Relaxed crystal structures

Ba2HgSb2 (Cmc21), relaxed in r2SCAN:
{"group": "Cmc2_1", "cell": {"a": 4.919, "b": 18.395, "c": 8.476}, "sites": [["Ba", "4a", 0, 0.0291, 0], ["Ba", "4a", 0, 0.2068, 0.3344], ["Hg", "4a", 0, 0.4098, 0.1555], ["Sb", "4a", 0, 0.1682, 0.7336], ["Sb", "4a", 0, 0.4337, 0.7911]]}

Ba2AgSb (Fm-3m), relaxed in r2SCAN:
{"group": "Fm-3m", "cell": {"a": 8.328}, "sites": [["Ba", "8c", 0.25, 0.25, 0.25], ["Ag", "4a", 0, 0, 0], ["Sb", "4b", 0.5, 0.5, 0.5]]}

BaMgZnSb2 (I-4m2), relaxed in r2SCAN:
{"group": "I-4m2", "cell": {"a": 4.448, "c": 14.76}, "sites": [["Ba", "2a", 0, 0, 0], ["Mg", "2c", 0, 0.5, 0.25], ["Zn", "2d", 0, 0.5, 0.75], ["Sb", "4e", 0, 0, 0.3664]]}

LiBaInSb2 (I-4m2), no spin, relaxed in r2SCAN:
{"group": "I-4m2", "cell": {"a": 4.522, "c": 14.823}, "sites": [["Ba", "2a", 0, 0, 0], ["Li", "2c", 0, 0.5, 0.25], ["In", "2d", 0, 0.5, 0.75], ["Sb", "4e", 0, 0, 0.3716]]}

LiBaInSb2 (P3m1), no spin, relaxed in r2SCAN:
{"group": "P3m1", "cell": {"a": 4.776, "c": 8.239}, "sites": [["Ba", "1a", 0, 0, 0], ["Li", "1b", "1/3", "2/3", 0.6607], ["In", "1c", "2/3", "1/3", 0.419], ["Sb", "1b", "1/3", "2/3", 0.285], ["Sb", "1c", "2/3", "1/3", 0.756]]}

LiBaInSb2 (P2/m), no spin, relaxed in r2SCAN:
{"group": "P2/m", "cell": {"a": 8.353, "b": 4.763, "c": 8.115, "beta": 91.14}, "sites": [["Ba", "1a", 0, 0, 0], ["Ba", "1e", 0.5, 0.5, 0], ["Li", "2m", 0.3239, 0, 0.619], ["In", "2n", 0.8273, 0.5, 0.6285], ["Sb", "2m", 0.3438, 0, 0.2639], ["Sb", "2n", 0.8383, 0.5, 0.2732]]}

LiBaInSb2 (I-4m2), relaxed in r2SCAN:
{"group": "I-4m2", "cell": {"a": 4.522, "c": 14.823}, "sites": [["Ba", "2a", 0, 0, 0], ["Li", "2c", 0, 0.5, 0.25], ["In", "2d", 0, 0.5, 0.75], ["Sb", "4e", 0, 0, 0.3716]]}

NaBaInSb2 (I-4m2), relaxed in r2SCAN:
{"group": "I-4m2", "cell": {"a": 4.667, "c": 14.823}, "sites": [["Ba", "2a", 0, 0, 0], ["Na", "2c", 0, 0.5, 0.25], ["In", "2d", 0, 0.5, 0.75], ["Sb", "4e", 0, 0, 0.3776]]}
